Relaxed structures: Cmc21 Ag5SbS4(110) on R-3m Bi2Te2Se(0001)

1 cell of Ag5SbS4(110) on 4 of Bi2Te2Se(0001), with [1-10] along [10-10]; the film is strained by +2.4% and +0.4% in the plane and −1.4% along its normal. The learned potential PET-MAD placed the film on the substrate, for up to three pairs of terminations. DFT then relaxed up to 6 Å on each side of the interface, with the rest of the substrate held and the rest of the film rigid, and the same atoms of each slab alone.

The interface (40 Ag, 24 Bi, 32 S, 8 Sb, 12 Se and 24 Te atoms), relaxed in r2SCAN+rVV10:
140
Lattice="0 7.4588 0 -8.6126 0 0 0 0 71.68" pbc="T T F"
Te -8.604 0.005 7.337
Te -4.298 0.005 7.337
Te -6.451 3.734 7.337
Te -2.145 3.734 7.337
Bi -6.453 1.248 9.092
Bi -2.147 1.248 9.092
Bi -8.606 4.977 9.092
Bi -4.3 4.977 9.092
Se -8.608 2.49 10.943
Se -4.302 2.49 10.943
Se -6.455 6.219 10.943
Se -2.148 6.219 10.943
Bi -4.306 0 12.779
Bi 0 0 12.779
Bi -6.46 3.729 12.779
Bi -2.153 3.729 12.779
Te -6.46 1.243 14.538
Te -2.153 1.243 14.538
Te -4.306 4.973 14.538
Te 0 4.973 14.538
Te -4.306 2.486 17.642
Te 0 2.486 17.642
Te -6.46 6.216 17.642
Te -2.153 6.216 17.642
Bi -4.306 0 19.401
Bi 0 0 19.401
Bi -6.46 3.729 19.401
Bi -2.153 3.729 19.401
Se -6.46 1.243 21.248
Se -2.153 1.243 21.248
Se -4.306 4.973 21.248
Se 0 4.973 21.248
Bi -4.306 2.486 23.094
Bi 0 2.486 23.094
Bi -6.46 6.216 23.094
Bi -2.153 6.216 23.094
Te -4.306 0 24.853
Te 0 0 24.853
Te -6.46 3.729 24.853
Te -2.153 3.729 24.853
Te -6.46 1.243 27.957
Te -2.153 1.243 27.957
Te -4.306 4.973 27.957
Te 0 4.973 27.957
Bi -4.306 2.486 29.716
Bi 0 2.486 29.716
Bi -6.46 6.216 29.716
Bi -2.153 6.216 29.716
Se -8.611 0.004 31.571
Se -4.318 0.02 31.559
Se -6.448 3.717 31.562
Se -2.171 3.716 31.564
Bi -2.15 1.24 33.43
Bi -6.465 1.269 33.407
Bi -4.313 4.971 33.395
Bi -0.042 4.954 33.396
Te -6.508 6.208 35.129
Te -4.291 2.521 35.156
Te -0.016 2.48 35.185
Te -2.142 6.187 35.172
Ag -5.173 5.473 37.736
S -4.166 0.209 37.781
S -6.152 3.327 38.142
Ag -4.086 2.447 39.241
Ag -2.848 6.468 39.306
Ag -5.674 0.091 39.753
Sb -7.612 3.813 39.992
S -2.353 2.343 41.083
S -6.222 5.455 41.217
Ag -8.182 7.36 41.248
S -1.665 6.132 41.334
S -6.745 1.914 41.354
Ag -4.081 4.168 41.494
Sb -3.224 0.377 42.287
Ag -1.506 4.043 42.922
Ag -8.395 1.767 43.334
Ag -6.965 5.818 43.642
Ag -5.617 2.812 43.665
S -1.85 0.677 44.297
S -3.983 4.628 44.277
S -6.155 0.491 44.705
S -8.274 3.991 44.679
Ag -1.297 5.807 45.319
Ag -2.81 2.779 45.402
Ag -4.092 6.898 45.739
Ag -5.636 4.428 46.158
Sb -7.63 0.798 46.638
Ag -8.356 4.326 47.365
S -2.408 6.582 47.636
S -6.168 2.444 47.731
S -1.846 2.965 47.749
S -6.731 6.284 47.842
Ag -4.063 1.058 48.075
Sb -3.312 4.608 48.839
Ag -1.385 0.982 49.346
Ag -8.425 5.944 49.718
Ag -7.084 2.674 50.091
Ag -5.617 7.071 50.153
S -3.983 1.427 50.765
S -1.85 4.936 50.785
S -8.274 0.791 51.167
S -6.155 4.75 51.193
Ag -1.297 2.607 51.807
Ag -2.81 7.037 51.89
Ag -4.092 3.698 52.227
Ag -5.636 1.229 52.645
Sb -7.63 5.057 53.126
Ag -8.356 1.126 53.853
S -2.408 3.382 54.124
S -6.168 6.703 54.219
S -1.846 7.224 54.237
S -6.731 3.084 54.33
Ag -4.063 5.316 54.563
Sb -3.312 1.408 55.327
Ag -1.385 5.241 55.834
Ag -8.425 2.745 56.206
Ag -5.617 3.871 56.641
Ag -7.084 6.933 56.579
S -1.85 1.736 57.273
S -3.983 5.686 57.253
S -6.155 1.55 57.681
S -8.274 5.05 57.655
Ag -1.297 6.866 58.295
Ag -2.81 3.838 58.378
Ag -4.087 0.437 58.621
Ag -5.769 5.59 59.076
Sb -7.562 1.806 59.667
Ag -8.409 5.508 60.38
S -2.455 0.285 60.626
Ag -3.932 2.276 60.742
S -6.033 3.503 60.703
S -1.916 4.178 60.76
S -6.68 7.306 60.893
Sb -3.295 5.84 61.979
Ag -1.414 2.086 62.269
Ag -7.202 2.935 62.699
Ag -8.393 7.244 62.714
S -1.839 6.33 63.843
Ag -0.859 4.193 64.122
S -8.583 2.005 64.354

The strained slab of Cmc21 Ag5SbS4(110) alone (40 Ag, 32 S and 8 Sb atoms), relaxed in r2SCAN+rVV10:
80
Lattice="0 7.4588 0 -8.6126 0 0 0 0 40.32" pbc="T T F"
S -4.266 0.165 6.821
Ag -5.137 5.428 7.029
S -6.135 3.308 7.294
Ag -4.083 2.363 8.406
Ag -2.877 6.659 8.452
Ag -5.721 0.097 8.881
Sb -7.589 3.799 9.148
S -2.356 2.352 10.262
S -6.22 5.449 10.387
Ag -8.191 7.346 10.444
S -6.74 1.898 10.519
S -1.704 6.164 10.46
Ag -4.091 4.147 10.635
Sb -3.236 0.391 11.474
Ag -1.517 4.081 12.095
Ag -8.4 1.79 12.498
Ag -5.613 2.817 12.837
Ag -6.951 5.817 12.817
S -3.978 4.632 13.449
S -1.845 0.682 13.469
S -6.15 0.495 13.877
S -8.269 3.995 13.851
Ag -1.292 5.811 14.491
Ag -2.806 2.783 14.574
Ag -4.088 6.902 14.911
Ag -5.632 4.433 15.33
Sb -7.626 0.802 15.81
Ag -8.352 4.33 16.537
S -2.403 6.586 16.808
S -6.163 2.448 16.903
S -1.842 2.969 16.921
S -6.727 6.288 17.014
Ag -4.059 1.062 17.247
Sb -3.307 4.613 18.011
Ag -1.38 0.987 18.518
Ag -8.42 5.949 18.89
Ag -7.08 2.678 19.263
Ag -5.613 7.075 19.325
S -3.978 1.432 19.937
S -1.845 4.941 19.957
S -8.269 0.795 20.339
S -6.15 4.754 20.365
Ag -1.292 2.611 20.979
Ag -2.806 7.042 21.062
Ag -4.088 3.702 21.399
Ag -5.632 1.233 21.818
Sb -7.626 5.061 22.298
Ag -8.352 1.13 23.025
S -2.403 3.386 23.296
S -6.163 6.707 23.391
S -1.842 7.228 23.409
S -6.727 3.088 23.502
Ag -4.059 5.321 23.735
Sb -3.307 1.413 24.499
Ag -1.38 5.245 25.006
Ag -8.42 2.749 25.378
Ag -5.613 3.876 25.813
Ag -7.08 6.937 25.751
S -1.845 1.741 26.445
S -3.978 5.691 26.425
S -8.269 5.054 26.827
S -6.15 1.554 26.853
Ag -1.292 6.87 27.467
Ag -2.806 3.842 27.55
Ag -4.083 0.441 27.793
Ag -5.765 5.594 28.248
Sb -7.558 1.811 28.839
Ag -8.405 5.512 29.552
S -2.451 0.289 29.798
Ag -3.928 2.28 29.914
S -6.029 3.507 29.875
S -1.912 4.182 29.932
S -6.676 7.31 30.065
Sb -3.29 5.845 31.151
Ag -1.41 2.09 31.442
Ag -7.197 2.939 31.871
Ag -8.389 7.248 31.886
S -1.835 6.335 33.015
Ag -0.855 4.197 33.294
S -8.578 2.009 33.526
